Relaxed structures from a DFT study of interstitial As in Ta2O5 (C2/c)

They can include metastable forms and reference structures, such as a clean host or a free molecule. Learned potentials proposed many of the starting structures, and made any amorphous part.

A periodic cell (AsO50Ta20, charge +5), relaxed in r2SCAN:
71
Lattice="6.4114 -7.3006 0.0282 -7.7548 -2.4335 5.341 -5.068 -7.3006 -5.3974" pbc="T T T"
Ta -4.812 -8.686 -4.523
Ta -0.815 -13.359 -4.091
O -5.356 -6.883 -3.995
Ta -3.509 -5.865 -3.862
As -3.444 -11.19 -3.837
O -1.889 -10.182 -3.388
O -1.74 -14.973 -3.348
O 2.073 -11.831 -2.794
O -4.303 -9.412 -2.846
O -7.139 -10.006 -2.592
O -0.759 -12.439 -2.523
O -0.824 -7.634 -2.534
O -3.299 -11.788 -2.127
O 3.151 -9.413 -1.982
O -3.281 -6.93 -1.976
Ta -7.799 -8.513 -1.455
O -6.058 -12.695 -1.368
Ta -1.373 -10.892 -1.422
Ta -1.382 -6.09 -1.397
O 0.373 -5.396 -1.367
Ta -4.289 -13.426 -1.302
O 0.38 -10.205 -1.29
O -6.03 -7.829 -1.322
Ta 2.128 -6.125 -1.316
Ta 2.129 -10.965 -1.112
Ta -4.233 -8.433 -1.102
O -2.437 -14.264 -0.713
O -8.925 -11.891 -0.715
O -2.423 -9.379 -0.675
O 3.989 -6.973 -0.659
O -2.366 -4.509 -0.653
O -4.959 -14.904 -0.186
O -4.97 -10.048 -0.209
O 1.497 -7.616 -0.178
O -4.914 -5.185 -0.135
O -1.435 -11.887 0.125
O -8.025 -9.517 0.115
O 1.4 -2.821 0.094
O -7.807 -14.369 0.169
O -1.374 -7.02 0.204
O -1.391 -2.084 0.215
O -3.939 -12.534 0.644
O -10.638 -10.171 0.695
O -3.912 -7.683 0.704
O -3.839 -2.817 0.7
O 2.433 -5.239 0.752
Ta -8.546 -11.009 1.235
Ta -8.463 -6.078 1.174
O -6.809 -11.736 1.286
Ta -5.04 -11.042 1.322
Ta -1.971 -8.542 1.25
O -6.726 -6.867 1.283
Ta -2.029 -3.825 1.32
O -0.258 -9.309 1.393
Ta 1.515 -8.534 1.404
O -0.147 -4.298 1.422
Ta -4.979 -6.167 1.451
O -3.085 -10.1 1.959
O -9.496 -7.664 1.962
O -3.078 -5.266 2.038
O -5.612 -9.523 2.469
O 0.812 -7.056 2.517
O -5.675 -4.642 2.492
O -8.503 -5.178 2.794
O -2.063 -7.658 2.879
O -4.604 -2.127 3.329
O -4.596 -6.992 3.351
Ta -2.917 -10.93 3.694
Ta -2.722 -6.176 3.945
Ta -5.439 -3.67 3.999
O -7.406 -3.193 4.244

A periodic cell (AsO50Ta20, charge +5), relaxed in HSE06:
71
Lattice="6.4114 -7.3006 0.0282 -7.7548 -2.4335 5.341 -5.068 -7.3006 -5.3974" pbc="T T T"
Ta -0.783 -13.436 -4.077
Ta -3.589 -10.884 -4.004
O -5.38 -6.782 -4.038
Ta -3.562 -6.344 -3.874
O -1.771 -14.93 -3.358
O -1.757 -10.074 -3.371
O 1.99 -11.723 -3.048
O -4.24 -9.406 -2.893
O -7.177 -10.015 -2.62
O -0.799 -7.552 -2.619
O -0.79 -12.429 -2.544
O -3.289 -11.817 -2.085
O 3.123 -9.344 -1.984
O -3.32 -6.894 -2.022
Ta -7.806 -8.578 -1.491
Ta -1.391 -6.02 -1.473
Ta -4.107 -13.384 -1.43
Ta -1.42 -10.924 -1.438
O -6.071 -7.833 -1.36
O 0.358 -10.265 -1.304
Ta -4.303 -8.55 -1.263
O 0.362 -5.341 -1.323
Ta 2.152 -10.863 -1.205
O -6.049 -12.821 -1.086
Ta 2.108 -6.077 -1.149
O -2.546 -14.305 -0.706
O -8.846 -11.85 -0.75
O -2.441 -9.366 -0.707
O 4.03 -6.89 -0.663
O -2.446 -4.5 -0.733
O -4.939 -5.167 -0.264
O -4.95 -10.023 -0.183
O 1.475 -2.717 -0.206
O 1.507 -7.568 -0.118
O -5.078 -14.796 -0.014
O -1.686 -11.928 0.098
O -7.817 -9.527 0.091
O -1.42 -6.987 0.103
O -1.41 -2.138 0.135
O -7.616 -14.141 0.262
O -10.333 -10.129 0.585
O -3.941 -7.641 0.648
O -3.948 -2.794 0.599
As -6.033 -13.428 0.684
O -4.306 -12.591 0.713
O 2.568 -5.157 0.655
Ta -8.513 -10.978 1.191
Ta -2.038 -8.452 1.17
Ta -8.537 -6.122 1.239
Ta -2.013 -3.647 1.189
O -6.666 -11.848 1.301
O -0.312 -9.249 1.287
O -6.785 -6.793 1.265
Ta -5.011 -6.116 1.284
Ta 1.445 -8.592 1.437
O -0.283 -4.357 1.364
Ta -4.847 -10.71 1.516
O -3.106 -10.046 1.98
O -9.598 -7.652 1.966
O -3.056 -5.215 1.988
O -5.584 -4.626 2.424
O -5.733 -9.405 2.523
O 0.733 -7.042 2.475
O -2.07 -7.577 2.803
O -8.578 -5.111 2.753
O -4.59 -6.964 3.346
O -4.613 -2.102 3.3
Ta -2.915 -6.087 3.716
Ta -2.716 -10.895 3.951
O -0.95 -10.253 4.003
Ta -5.602 -3.693 3.99

A periodic cell (AsO50Ta20, charge +4, net moment 1 μB), relaxed in HSE06:
71
Lattice="6.4114 -7.3006 0.0282 -7.7548 -2.4335 5.341 -5.068 -7.3006 -5.3974" pbc="T T T"
Ta -0.791 -13.445 -4.094
Ta -3.588 -10.892 -4.005
O -5.383 -6.778 -4.044
Ta -3.561 -6.334 -3.865
O -1.778 -14.941 -3.368
O -1.751 -10.071 -3.381
O 2.047 -11.82 -2.942
O -4.241 -9.414 -2.89
O -0.783 -12.422 -2.572
O -7.18 -10.018 -2.609
O -0.798 -7.54 -2.599
O -3.282 -11.816 -2.077
O 3.13 -9.356 -1.988
O -3.3 -6.921 -2.011
Ta -7.818 -8.564 -1.494
Ta -1.387 -6.023 -1.461
Ta -4.124 -13.37 -1.413
Ta -1.41 -10.922 -1.444
O -6.072 -7.828 -1.375
O 0.367 -10.261 -1.323
Ta -4.307 -8.544 -1.266
O 0.364 -5.334 -1.32
O -6.065 -12.819 -1.17
Ta 2.157 -10.877 -1.198
Ta 2.117 -6.057 -1.174
O -8.839 -11.835 -0.755
O -2.536 -14.289 -0.717
O -2.441 -9.377 -0.712
O 4.013 -6.909 -0.666
O -2.44 -4.503 -0.72
O -4.954 -10.021 -0.191
O -4.942 -5.159 -0.234
O 1.48 -2.715 -0.199
O 1.499 -7.566 -0.129
O -5.049 -14.831 -0.024
O -1.615 -11.925 0.091
O -7.846 -9.488 0.091
O -1.422 -6.995 0.108
O -1.418 -2.146 0.134
O -7.711 -14.218 0.179
O -10.344 -10.127 0.59
O -3.946 -7.647 0.641
O -3.943 -2.791 0.619
As -6.071 -13.478 0.717
O -4.195 -12.559 0.699
O 2.54 -5.173 0.665
Ta -8.512 -10.955 1.202
Ta -2.05 -8.47 1.173
Ta -8.552 -6.106 1.232
Ta -2.028 -3.655 1.203
O -6.691 -11.698 1.344
O -0.316 -9.248 1.287
O -6.79 -6.787 1.266
Ta -5.012 -6.122 1.307
Ta 1.442 -8.577 1.419
O -0.287 -4.354 1.365
Ta -4.858 -10.739 1.496
O -3.103 -10.047 1.983
O -9.583 -7.656 1.968
O -3.086 -5.213 1.965
O -5.601 -4.623 2.44
O -5.689 -9.386 2.522
O 0.748 -7.043 2.49
O -2.084 -7.575 2.786
O -8.565 -5.114 2.757
O -4.597 -6.956 3.333
O -4.617 -2.097 3.302
Ta -2.882 -6.072 3.734
Ta -2.728 -10.908 3.949
O -0.959 -10.257 4.008
Ta -5.602 -3.679 3.996

A periodic cell (AsO50Ta20, charge +3), relaxed in HSE06:
71
Lattice="6.4114 -7.3006 0.0282 -7.7548 -2.4335 5.341 -5.068 -7.3006 -5.3974" pbc="T T T"
Ta -0.759 -13.353 -4.193
O -5.425 -6.816 -4.112
Ta -3.733 -11.007 -4.045
Ta -3.675 -6.135 -3.986
O -1.782 -14.911 -3.379
O -1.779 -10.061 -3.424
O -4.299 -9.494 -2.906
O 2.069 -11.915 -2.844
O -0.781 -12.425 -2.608
O -7.226 -9.982 -2.609
O -0.802 -7.573 -2.569
O -3.312 -6.963 -2.071
O -3.296 -11.799 -2.044
O 3.11 -9.381 -2.045
Ta -1.569 -10.899 -1.672
Ta -7.833 -8.471 -1.474
Ta -1.452 -6.106 -1.471
Ta 2.231 -10.908 -1.352
Ta -4.293 -8.529 -1.362
O -6.067 -7.816 -1.396
O 0.306 -5.384 -1.361
O -6.07 -12.621 -1.344
Ta -4.317 -13.357 -1.221
O 0.288 -10.375 -1.176
Ta 2.063 -6.114 -1.234
O -2.453 -14.237 -0.697
O -8.868 -11.795 -0.722
O -2.455 -9.388 -0.724
O 3.946 -6.956 -0.686
O -2.58 -4.54 -0.727
O -4.966 -14.858 -0.161
O -4.962 -10.006 -0.218
O 1.435 -7.593 -0.175
O 1.427 -2.705 -0.158
O -5.116 -5.08 0.008
O -7.865 -14.297 0.089
O -1.396 -11.903 0.083
O -7.861 -9.432 0.099
O -1.529 -6.984 0.115
O -1.539 -2.194 0.068
O -3.917 -12.479 0.643
O -10.382 -10.075 0.606
O -3.989 -7.667 0.614
As 0.162 -11.143 0.745
O 2.426 -5.217 0.666
O -4.06 -2.763 0.669
Ta -8.472 -10.927 1.175
Ta -2.149 -8.474 1.245
Ta -8.596 -6.167 1.229
Ta -2.201 -3.65 1.247
O -6.731 -11.636 1.338
O -6.765 -6.778 1.325
O -0.424 -4.361 1.278
Ta -4.954 -10.894 1.365
O -0.349 -8.972 1.411
Ta 1.508 -8.365 1.495
Ta -4.944 -6.322 1.556
O -3.118 -10.06 1.972
O -9.58 -7.646 1.963
O -3.185 -5.214 2.002
O -5.617 -9.422 2.484
O 0.792 -6.915 2.551
O -5.67 -4.667 2.558
O -8.553 -5.104 2.722
O -2.19 -7.513 2.804
O -4.646 -2.077 3.332
O -4.652 -6.963 3.383
Ta -2.764 -10.914 3.917
Ta -2.748 -6.011 3.933
O -0.991 -10.249 4.006
Ta -5.622 -3.603 4.14

A periodic cell (AsO50Ta20, charge +2, net moment 1 μB), relaxed in HSE06:
71
Lattice="6.4114 -7.3006 0.0282 -7.7548 -2.4335 5.341 -5.068 -7.3006 -5.3974" pbc="T T T"
Ta -0.777 -13.4 -4.177
O -5.422 -6.809 -4.109
Ta -3.69 -11.03 -4.022
Ta -3.689 -6.066 -3.97
O -1.774 -14.95 -3.384
O -1.777 -10.064 -3.417
O -4.314 -9.493 -2.933
O 2.059 -11.91 -2.802
O -0.786 -12.422 -2.622
O -7.182 -10.011 -2.613
O -0.799 -7.568 -2.572
O -3.303 -11.798 -2.067
O -3.318 -6.968 -2.084
O 3.13 -9.387 -2.039
Ta -1.501 -10.916 -1.597
Ta -7.834 -8.503 -1.492
Ta -1.464 -6.087 -1.485
O -6.076 -12.658 -1.376
Ta -4.3 -8.536 -1.395
O -6.077 -7.82 -1.414
O 0.308 -5.398 -1.361
Ta -4.296 -13.363 -1.28
Ta 2.197 -10.875 -1.302
O 0.302 -10.301 -1.213
Ta 2.05 -6.153 -1.229
O -2.47 -14.28 -0.714
O -8.873 -11.8 -0.707
O -2.481 -9.376 -0.73
O 3.946 -6.984 -0.689
O -2.57 -4.556 -0.736
O -4.979 -14.852 -0.171
O -4.97 -10.003 -0.224
O 1.422 -7.646 -0.189
O 1.451 -2.719 -0.16
O -1.483 -11.951 0.009
O -1.382 -2.221 0.042
O -7.891 -14.326 0.083
O -7.869 -9.464 0.084
O -1.574 -6.969 0.095
O -5.132 -4.918 0.121
O -3.952 -12.498 0.635
O -10.388 -10.052 0.634
O -4.045 -7.623 0.573
O -3.808 -2.717 0.589
O 2.427 -5.252 0.659
As 0.215 -11.006 1.055
Ta -8.46 -10.961 1.202
Ta -2.213 -8.466 1.214
Ta -8.588 -6.138 1.179
Ta -2.156 -3.672 1.235
O -6.723 -11.659 1.341
Ta -4.939 -10.912 1.35
O -6.761 -6.763 1.3
O -0.363 -4.397 1.266
O -0.442 -8.827 1.479
Ta 1.487 -8.481 1.469
Ta -4.953 -6.299 1.554
O -3.145 -10.07 1.949
O -9.583 -7.63 1.948
O -3.187 -5.196 2.01
O -5.627 -9.442 2.485
O 0.838 -6.965 2.546
O -5.691 -4.598 2.564
O -8.534 -5.09 2.685
O -2.314 -7.522 2.801
O -4.633 -2.122 3.319
O -4.729 -6.933 3.375
Ta -2.753 -10.936 3.913
Ta -2.759 -6.029 3.941
O -0.974 -10.23 3.985
Ta -5.629 -3.574 4.258

A periodic cell (AsO50Ta20, charge +1), relaxed in HSE06:
71
Lattice="6.4114 -7.3006 0.0282 -7.7548 -2.4335 5.341 -5.068 -7.3006 -5.3974" pbc="T T T"
Ta -0.768 -13.412 -4.181
O -5.414 -6.805 -4.086
Ta -3.666 -11.024 -4.017
Ta -3.675 -6.049 -3.954
O -1.741 -14.963 -3.38
O -1.801 -10.076 -3.413
O -4.323 -9.49 -2.916
O 2.079 -11.906 -2.775
O -0.781 -12.406 -2.651
O -7.157 -10.019 -2.606
O -0.8 -7.586 -2.557
O -3.333 -11.806 -2.091
O -3.318 -6.977 -2.057
O 3.143 -9.393 -2.028
Ta -1.51 -10.949 -1.558
Ta -7.841 -8.538 -1.473
Ta -1.47 -6.089 -1.466
O -6.092 -12.698 -1.404
Ta -4.315 -8.539 -1.373
O -6.083 -7.82 -1.385
O 0.312 -5.411 -1.367
Ta -4.305 -13.378 -1.294
Ta 2.075 -6.112 -1.267
Ta 2.162 -10.886 -1.248
O 0.288 -10.277 -1.247
O -2.512 -14.356 -0.709
O -8.876 -11.806 -0.701
O -2.494 -9.393 -0.717
O 3.957 -6.986 -0.694
O -2.512 -4.548 -0.741
O -5.007 -14.868 -0.168
O -4.976 -10.015 -0.203
O 1.45 -7.631 -0.191
O 1.457 -2.708 -0.157
O -1.606 -12.088 -0.11
O -5.045 -4.937 0.039
O -1.299 -2.213 0.045
O -7.886 -14.334 0.071
O -7.853 -9.493 0.102
O -1.566 -6.992 0.106
O -3.688 -2.687 0.547
O -3.997 -12.529 0.645
O -10.383 -10.052 0.648
O -4.041 -7.612 0.614
O 2.434 -5.247 0.651
Ta -8.482 -10.979 1.225
As 0.087 -10.65 1.173
Ta -2.278 -8.471 1.22
Ta -8.581 -6.146 1.164
Ta -2.121 -3.666 1.228
O -6.741 -11.683 1.349
O -6.767 -6.75 1.293
O -0.337 -4.407 1.258
Ta -4.958 -10.951 1.363
Ta 1.532 -8.494 1.438
O -0.43 -8.795 1.506
Ta -4.981 -6.153 1.474
O -3.174 -10.075 1.949
O -9.581 -7.651 1.95
O -3.163 -5.184 1.999
O -5.645 -9.463 2.491
O 0.858 -6.98 2.545
O -5.68 -4.544 2.571
O -8.53 -5.085 2.661
O -2.316 -7.555 2.807
O -4.719 -6.916 3.345
O -4.609 -2.12 3.334
Ta -2.765 -10.958 3.911
O -0.976 -10.227 3.946
Ta -2.798 -6.039 3.93
Ta -5.634 -3.569 4.257

A periodic cell (AsO50Ta20, net moment 1 μB), relaxed in HSE06:
71
Lattice="6.4114 -7.3006 0.0282 -7.7548 -2.4335 5.341 -5.068 -7.3006 -5.3974" pbc="T T T"
Ta -0.758 -13.418 -4.118
Ta -3.665 -10.963 -3.979
O -5.42 -6.808 -4.043
Ta -3.643 -6.072 -3.972
O -1.823 -14.924 -3.363
O -1.806 -10.105 -3.379
O 2.032 -11.912 -2.807
O -4.283 -9.486 -2.835
O -0.812 -12.45 -2.554
O -7.219 -9.941 -2.617
O -0.81 -7.534 -2.624
O -3.333 -11.828 -2.043
O 3.103 -9.423 -1.984
O -3.294 -6.969 -2.012
Ta -7.906 -8.405 -1.513
O -6.058 -7.81 -1.482
O -6.136 -12.645 -1.36
Ta -1.469 -10.952 -1.449
Ta -1.47 -6.059 -1.432
O 0.344 -5.42 -1.388
Ta -4.362 -13.354 -1.335
Ta 2.089 -10.939 -1.265
O 0.303 -10.262 -1.331
Ta -4.288 -8.497 -1.288
Ta 2.135 -6.084 -1.171
O -2.586 -14.202 -0.782
O -8.908 -11.887 -0.691
O -2.475 -9.401 -0.706
O -2.463 -4.522 -0.686
O 3.963 -6.967 -0.631
O -5.009 -14.861 -0.165
O -4.923 -5.151 -0.172
O -4.987 -9.961 -0.096
O 1.436 -7.564 -0.081
O 1.426 -2.693 -0.136
O -7.911 -9.645 -0.042
O -7.859 -14.343 0.131
O -1.535 -11.902 0.099
O -1.435 -7.05 0.1
O -1.45 -2.143 0.13
O -4.02 -12.524 0.648
O -10.377 -10.066 0.647
O -3.902 -7.623 0.643
O 2.447 -5.203 0.698
O -3.974 -2.773 0.666
As -6.988 -8.131 1.029
Ta -8.564 -11.04 1.224
Ta -2.143 -8.53 1.24
Ta -8.615 -6.098 1.166
Ta -2.116 -3.596 1.238
O -6.764 -11.644 1.343
O -0.365 -9.245 1.321
O -0.357 -4.351 1.326
Ta -4.969 -10.995 1.425
Ta -4.813 -6 1.44
Ta 1.391 -8.562 1.451
O -6.689 -6.265 1.547
O -3.131 -10.084 1.987
O -9.686 -7.617 2.009
O -3.072 -5.196 2.012
O 0.695 -7.034 2.526
O -5.452 -4.447 2.539
O -5.566 -9.581 2.674
O -2.134 -7.573 2.805
O -8.642 -5.162 2.794
O -4.624 -6.971 3.348
O -4.654 -2.017 3.372
Ta -2.772 -10.965 3.899
O -1.013 -10.262 4.002
Ta -2.804 -6.1 3.963
Ta -5.63 -3.601 4.122

A periodic cell (AsO50Ta20, charge -1), relaxed in HSE06:
71
Lattice="6.4114 -7.3006 0.0282 -7.7548 -2.4335 5.341 -5.068 -7.3006 -5.3974" pbc="T T T"
Ta -0.764 -13.419 -4.119
O -5.422 -6.798 -4.092
Ta -3.656 -10.958 -3.991
Ta -3.651 -6.07 -3.969
O -1.823 -14.905 -3.36
O -1.789 -10.118 -3.389
O 2.003 -11.91 -2.805
O -4.241 -9.5 -2.846
O -0.803 -12.449 -2.555
O -7.212 -9.959 -2.588
O -0.852 -7.58 -2.557
O -3.327 -11.833 -2.043
O 3.1 -9.426 -1.984
O -3.304 -6.958 -2.009
O -5.988 -7.797 -1.67
Ta -7.839 -8.378 -1.47
O -6.139 -12.648 -1.36
Ta -1.469 -10.954 -1.444
Ta -1.466 -6.056 -1.431
Ta -4.357 -13.351 -1.329
Ta 2.091 -10.944 -1.261
O 0.304 -10.265 -1.316
Ta -4.293 -8.486 -1.304
O 0.343 -5.425 -1.346
Ta 2.135 -6.093 -1.178
O -2.595 -14.194 -0.78
O -8.912 -11.892 -0.686
O -2.455 -9.403 -0.701
O -2.464 -4.519 -0.679
O 3.965 -6.969 -0.636
O -5.008 -14.86 -0.164
O -4.917 -5.156 -0.178
O -4.988 -9.966 -0.116
O 1.449 -7.569 -0.073
O 1.431 -2.694 -0.147
O -7.97 -9.657 -0.027
O -7.863 -14.339 0.121
O -1.545 -11.908 0.096
O -1.446 -7.036 0.115
O -1.457 -2.141 0.14
O -3.907 -7.637 0.631
O -4.036 -12.526 0.652
O -10.399 -10.072 0.667
O 2.454 -5.206 0.694
O -3.972 -2.774 0.679
As -7.042 -8.124 0.968
Ta -8.563 -11.019 1.245
Ta -2.139 -8.528 1.233
Ta -8.61 -6.125 1.173
O -0.356 -9.231 1.334
O -0.354 -4.342 1.329
Ta -2.121 -3.599 1.261
O -6.763 -11.632 1.35
Ta -4.967 -10.988 1.414
Ta -4.839 -6.021 1.434
Ta 1.409 -8.556 1.473
O -6.691 -6.225 1.543
O -3.126 -10.09 1.982
O -9.725 -7.613 2.036
O -3.075 -5.202 2.01
O 0.689 -7.025 2.527
O -5.435 -4.441 2.541
O -5.554 -9.582 2.672
O -2.143 -7.577 2.803
O -8.648 -5.175 2.808
O -4.628 -6.974 3.346
O -4.646 -2.005 3.382
Ta -2.767 -10.978 3.9
O -1.006 -10.275 3.996
Ta -2.811 -6.095 3.958
Ta -5.608 -3.587 4.117

A periodic cell (AsO50Ta20, charge -2, net moment 1 μB), relaxed in HSE06:
71
Lattice="6.4114 -7.3006 0.0282 -7.7548 -2.4335 5.341 -5.068 -7.3006 -5.3974" pbc="T T T"
Ta -0.764 -13.422 -4.125
O -5.426 -6.804 -4.089
Ta -3.656 -10.964 -3.983
Ta -3.653 -6.069 -3.961
O -1.823 -14.903 -3.36
O -1.807 -10.122 -3.395
O 1.992 -11.912 -2.805
O -4.244 -9.503 -2.844
O -0.795 -12.445 -2.563
O -7.22 -9.959 -2.593
O -0.851 -7.574 -2.553
O -3.333 -11.836 -2.037
O 3.111 -9.421 -1.977
O -3.307 -6.96 -2.013
O -5.988 -7.811 -1.67
Ta -1.467 -10.944 -1.461
Ta -7.844 -8.378 -1.467
Ta -1.463 -6.058 -1.452
O -6.14 -12.64 -1.36
Ta -4.362 -13.352 -1.319
Ta 2.092 -10.943 -1.257
O 0.314 -10.263 -1.302
Ta -4.294 -8.492 -1.298
O 0.348 -5.426 -1.34
Ta 2.136 -6.092 -1.179
O -2.604 -14.199 -0.785
O -8.919 -11.896 -0.689
O -2.455 -9.401 -0.702
O -2.459 -4.514 -0.673
O 3.97 -6.969 -0.632
O -5.019 -14.862 -0.163
O -4.909 -5.153 -0.17
O -4.988 -9.965 -0.119
O 1.45 -7.57 -0.073
O 1.428 -2.699 -0.144
O -7.966 -9.656 -0.023
O -7.859 -14.338 0.123
O -1.553 -11.915 0.076
O -1.445 -7.037 0.112
O -1.451 -2.138 0.14
O -4.047 -12.54 0.646
O -3.908 -7.636 0.631
O -10.408 -10.071 0.665
O 2.459 -5.205 0.699
O -3.969 -2.769 0.68
As -7.038 -8.121 0.969
Ta -8.558 -11.023 1.239
Ta -2.132 -8.517 1.224
Ta -8.608 -6.124 1.155
O -0.352 -9.231 1.333
O -0.357 -4.344 1.335
Ta -2.124 -3.598 1.252
O -6.761 -11.624 1.354
Ta -4.955 -10.988 1.42
Ta -4.844 -6.027 1.44
Ta 1.409 -8.551 1.478
O -6.692 -6.219 1.549
O -3.118 -10.085 1.976
O -9.739 -7.606 2.035
O -3.07 -5.203 2.013
O 0.689 -7.028 2.526
O -5.433 -4.442 2.546
O -5.556 -9.582 2.674
O -2.14 -7.578 2.806
O -8.646 -5.17 2.806
O -4.619 -6.973 3.352
O -4.647 -2.009 3.385
Ta -2.761 -10.985 3.889
O -1.001 -10.271 3.995
Ta -2.809 -6.095 3.955
Ta -5.608 -3.59 4.126

A periodic cell (AsO50Ta20, charge -3), relaxed in HSE06:
71
Lattice="6.4114 -7.3006 0.0282 -7.7548 -2.4335 5.341 -5.068 -7.3006 -5.3974" pbc="T T T"
O 0.967 -14.08 -4.19
Ta -0.789 -13.409 -4.192
Ta -3.626 -10.991 -3.942
Ta -3.727 -5.967 -3.779
O -1.781 -14.948 -3.446
O -1.791 -10.043 -3.377
O -4.323 -9.504 -2.845
O -0.803 -12.425 -2.642
O -7.188 -10.011 -2.629
O -0.697 -7.524 -2.543
O -3.273 -11.829 -2.072
O -3.107 -7.171 -2.054
O -4.603 -5.429 -2.131
O 3.201 -9.331 -1.956
Ta -7.854 -8.481 -1.534
O -6.078 -12.717 -1.416
Ta -1.414 -10.953 -1.445
O -6.053 -7.856 -1.408
Ta -1.426 -6.109 -1.443
O 0.34 -5.372 -1.353
Ta -4.286 -13.465 -1.275
Ta 2.109 -11.021 -1.323
O 0.297 -10.232 -1.26
Ta -4.289 -8.574 -1.264
Ta 2.11 -6.083 -1.288
O -2.366 -14.202 -0.796
O -8.868 -11.781 -0.751
O -2.426 -9.424 -0.67
O 3.942 -6.969 -0.704
O -2.45 -4.537 -0.714
O -4.797 -14.938 -0.255
O -4.891 -10.055 -0.18
O 1.441 -7.576 -0.172
O 1.467 -2.671 -0.085
O -8.002 -14.347 -0.03
O -8.02 -9.31 0.048
O -1.32 -11.941 0.094
O -1.431 -7.029 0.141
O -5.047 -4.967 0.078
O -1.404 -2.169 0.099
O -3.716 -12.464 0.522
O -10.429 -10.027 0.585
O -3.95 -7.622 0.635
O -3.913 -2.727 0.623
O 2.414 -5.226 0.656
O -6.895 -11.202 1.129
Ta -8.681 -10.848 1.197
Ta -2.137 -8.538 1.237
Ta -8.513 -6.098 1.173
Ta -2.13 -3.649 1.194
O -0.345 -9.207 1.338
O -6.744 -6.846 1.29
O -0.351 -4.343 1.302
Ta -4.971 -11.061 1.414
Ta 1.431 -8.54 1.39
Ta -5.009 -6.098 1.446
As -6.007 -13.37 1.568
O -3.094 -10.085 1.972
O -9.555 -7.616 1.997
O -3.124 -5.192 1.981
O -5.603 -9.493 2.528
O 0.818 -7.017 2.483
O -5.656 -4.656 2.635
O -8.497 -5.132 2.736
O -2.148 -7.55 2.774
O -4.635 -6.969 3.335
O -4.626 -2.096 3.268
Ta -2.802 -10.955 3.895
Ta -2.806 -6.006 3.874
O -1.018 -10.221 3.965
Ta -5.674 -3.58 4.128

A periodic cell (AsO50Ta20, charge +5), relaxed in DD-RSH-CAM:
71
Lattice="6.4114 -7.3006 0.0282 -7.7548 -2.4335 5.341 -5.068 -7.3006 -5.3974" pbc="T T T"
Ta -0.78 -13.43 -4.079
Ta -3.586 -10.881 -3.995
O -5.378 -6.757 -4.033
Ta -3.56 -6.333 -3.878
O -1.758 -10.066 -3.363
O -1.767 -14.918 -3.349
O 1.993 -11.706 -3.054
O -4.225 -9.42 -2.87
O -0.803 -12.421 -2.558
O -7.194 -10.004 -2.644
O -0.809 -7.545 -2.642
O -3.29 -11.831 -2.094
O 3.12 -9.35 -1.986
O -3.322 -6.898 -2.036
Ta -7.807 -8.585 -1.502
Ta -1.392 -6.027 -1.483
Ta -4.105 -13.39 -1.417
Ta -1.426 -10.93 -1.444
O -6.071 -7.867 -1.361
O 0.355 -10.3 -1.301
Ta -4.301 -8.554 -1.255
O 0.362 -5.375 -1.324
Ta 2.154 -10.867 -1.207
O -6.047 -12.842 -1.074
Ta 2.113 -6.079 -1.142
O -2.551 -14.315 -0.697
O -8.851 -11.859 -0.744
O -2.443 -9.377 -0.698
O 4.034 -6.894 -0.654
O -2.449 -4.51 -0.731
O -4.937 -10.008 -0.16
O -4.921 -5.156 -0.243
O 1.489 -2.706 -0.184
O 1.524 -7.553 -0.098
O -5.078 -14.78 0.003
O -1.707 -11.941 0.079
O -7.829 -9.543 0.069
O -1.44 -7 0.081
O -1.427 -2.148 0.114
O -7.604 -14.136 0.262
O -10.334 -10.119 0.58
O -3.939 -7.63 0.641
O 2.576 -5.148 0.647
O -3.953 -2.785 0.584
As -6.032 -13.421 0.685
O -4.323 -12.584 0.712
Ta -8.515 -10.979 1.181
Ta -2.041 -8.45 1.163
Ta -8.536 -6.119 1.233
Ta -2.017 -3.645 1.177
O -6.667 -11.845 1.289
O -0.31 -9.213 1.285
O -6.781 -6.761 1.266
Ta -5.006 -6.11 1.291
Ta 1.45 -8.587 1.44
O -0.285 -4.324 1.355
Ta -4.845 -10.714 1.524
O -3.112 -10.037 1.989
O -9.599 -7.645 1.974
O -3.052 -5.207 2.003
O -5.568 -4.638 2.447
O -5.716 -9.418 2.544
O 0.748 -7.051 2.497
O -8.594 -5.103 2.731
O -2.08 -7.563 2.783
O -4.579 -6.969 3.347
O -4.613 -2.112 3.29
Ta -2.908 -6.092 3.721
Ta -2.723 -10.901 3.945
O -0.953 -10.288 3.999
Ta -5.6 -3.697 4
